Relaxed structures: Ge0.96875Sn0.03125/Si0.8125Ge0.1875 on Si0.75Ge0.25(001)

Each layer is strained to the substrate's lattice, and an alloy is one quasirandom cell.

Bulk Ge0.96875Sn0.03125, strained in its (001) plane (Ge0.96875Sn0.03125), relaxed in r2SCAN+rVV10:
{"group": "Pmm2", "cell": {"a": 7.758, "b": 7.758, "c": 11.647}, "sites": [["Ge", "1a", 0, 0, 0.1876], ["Ge", "1a", 0, 0, 0.6864], ["Ge", "1b", 0, 0.5, 0.1875], ["Ge", "1b", 0, 0.5, 0.6875], ["Ge", "1c", 0.5, 0, 0.1875], ["Ge", "1d", 0.5, 0.5, 0.1873], ["Ge", "1d", 0.5, 0.5, 0.6886], ["Ge", "2e", 0.2395, 0, 0.5553], ["Ge", "2e", 0.2499, 0, 0.0627], ["Ge", "2f", 0.2478, 0.5, 0.0644], ["Ge", "2f", 0.2502, 0.5, 0.563], ["Ge", "2g", 0, 0.2498, 0.812], ["Ge", "2g", 0, 0.2521, 0.3106], ["Ge", "2h", 0.5, 0.2501, 0.3123], ["Ge", "2h", 0.5, 0.2606, 0.8197], ["Ge", "4i", 0.2475, 0.2518, 0.9395], ["Ge", "4i", 0.2482, 0.2525, 0.4355], ["Sn", "1c", 0.5, 0, 0.6876]]}

A superlattice of the two layers (56 Ge, 39 Si and 1 Sn atoms), relaxed in r2SCAN:
96
Lattice="7.7584 0 0 0 7.7584 0 0 0 33.8321" pbc="T T T"
Ge 0.012 3.882 0.733
Ge 3.867 3.882 0.725
Ge 3.891 7.754 0.704
Ge 7.746 7.754 0.713
Ge 1.941 7.752 2.133
Ge 5.817 0 2.18
Ge 1.942 3.884 2.197
Ge 5.817 3.878 2.176
Ge 1.941 1.908 3.598
Ge 5.817 1.939 3.633
Ge 1.941 5.85 3.608
Ge 5.817 5.818 3.632
Ge 0.018 1.916 5.063
Ge 3.861 1.916 5.066
Ge 0.015 5.842 5.067
Ge 3.864 5.842 5.07
Ge 0.083 3.878 6.463
Ge 3.795 3.878 6.465
Ge 3.882 0 6.561
Ge 7.755 0 6.56
Ge 1.939 0 8.012
Ge 5.819 0 8.028
Ge 1.939 3.879 7.996
Sn 5.819 3.879 8.013
Ge 1.939 1.941 9.464
Ge 1.939 5.817 9.465
Ge 5.819 1.855 9.561
Ge 5.819 5.904 9.561
Ge 0.022 1.922 10.958
Ge 3.856 1.922 10.958
Ge 0.023 5.837 10.959
Ge 3.856 5.837 10.959
Ge 0.03 0.001 12.426
Ge 3.849 0.001 12.426
Ge 3.881 3.879 12.388
Ge 7.757 3.879 12.388
Ge 5.819 0 13.839
Ge 1.939 3.877 13.837
Ge 5.819 3.879 13.847
Ge 1.939 0.003 13.897
Ge 5.819 1.934 15.296
Ge 1.939 1.959 15.313
Ge 1.939 5.801 15.302
Ge 5.819 5.825 15.295
Ge 3.877 5.815 16.749
Ge 3.883 1.945 16.758
Ge 7.755 1.945 16.76
Ge 0.002 5.815 16.752
Si 3.902 3.884 18.144
Si 7.735 3.884 18.149
Si 0.029 7.756 18.141
Si 3.85 7.756 18.137
Si 1.942 0 19.519
Ge 1.942 3.88 19.521
Si 5.817 3.903 19.502
Ge 5.817 7.735 19.492
Si 1.943 1.916 20.899
Ge 5.816 1.964 20.899
Si 1.943 5.843 20.897
Si 5.816 5.797 20.887
Si 3.884 5.819 22.243
Si 7.754 5.819 22.23
Si 0.025 1.938 22.26
Si 3.855 1.939 22.273
Si 0.004 3.887 23.588
Si 3.877 3.887 23.607
Si 3.884 7.75 23.607
Si 7.755 7.75 23.589
Si 1.932 3.908 24.935
Si 1.932 7.73 24.936
Si 5.828 -0.001 24.953
Si 5.828 3.88 24.953
Ge 1.913 1.943 26.3
Si 5.845 1.936 26.302
Si 1.914 5.816 26.299
Si 5.844 5.823 26.301
Ge 3.906 1.939 27.704
Si 7.734 1.939 27.699
Si 0.003 5.82 27.672
Ge 3.875 5.82 27.673
Si 7.735 3.888 29.03
Si 0.023 7.751 29.034
Si 3.902 3.889 29.075
Si 3.855 7.75 29.078
Ge 1.93 3.879 30.429
Si 5.828 3.91 30.41
Ge 5.827 7.726 30.417
Si 1.929 7.757 30.431
Si 1.933 1.916 31.809
Ge 5.824 1.97 31.805
Si 1.933 5.841 31.809
Si 5.825 5.789 31.814
Si 3.879 5.813 33.145
Si 0.022 1.943 33.175
Si 3.857 1.943 33.163
Si 0 5.813 33.158
